Relaxed crystal structures

HfNiGa (P-62m), relaxed in PBE:
{"group": "P-62m", "cell": {"a": 6.883, "c": 3.415}, "sites": [["Hf", "3g", 0.5986, 0, 0.5], ["Ga", "3f", 0.2614, 0, 0], ["Ni", "2c", "1/3", "2/3", 0], ["Ni", "1b", 0, 0, 0.5]]}

Hf5Ni8Ga3 (Pm-3m), relaxed in PBE:
{"group": "Pm-3m", "cell": {"a": 6.181}, "sites": [["Hf", "1a", 0, 0, 0], ["Hf", "3c", 0, 0.5, 0.5], ["Hf", "1b", 0.5, 0.5, 0.5], ["Ga", "3d", 0.5, 0, 0], ["Ni", "8g", 0.2512, 0.2512, 0.2512]]}

Ti4Ni9Ga3 (Pm-3m), relaxed in PBE:
{"group": "Pm-3m", "cell": {"a": 5.864}, "sites": [["Ti", "1a", 0, 0, 0], ["Ti", "3c", 0, 0.5, 0.5], ["Ni", "1b", 0.5, 0.5, 0.5], ["Ga", "3d", 0.5, 0, 0], ["Ni", "8g", 0.2501, 0.2501, 0.2501]]}

Hf4Ni7Ga4 (P-43m), relaxed in PBE:
{"group": "P-43m", "cell": {"a": 6.043}, "sites": [["Hf", "4e", 0.2379, 0.2379, 0.2379], ["Ga", "4e", 0.7456, 0.7456, 0.7456], ["Ni", "1b", 0.5, 0.5, 0.5], ["Ni", "3c", 0, 0.5, 0.5], ["Ni", "3d", 0.5, 0, 0]]}

Zr3Ni8Ga5 (Pm-3m), relaxed in PBE:
{"group": "Pm-3m", "cell": {"a": 6.061}, "sites": [["Ga", "1a", 0, 0, 0], ["Zr", "3c", 0, 0.5, 0.5], ["Ga", "1b", 0.5, 0.5, 0.5], ["Ga", "3d", 0.5, 0, 0], ["Ni", "8g", 0.2372, 0.2372, 0.2372]]}
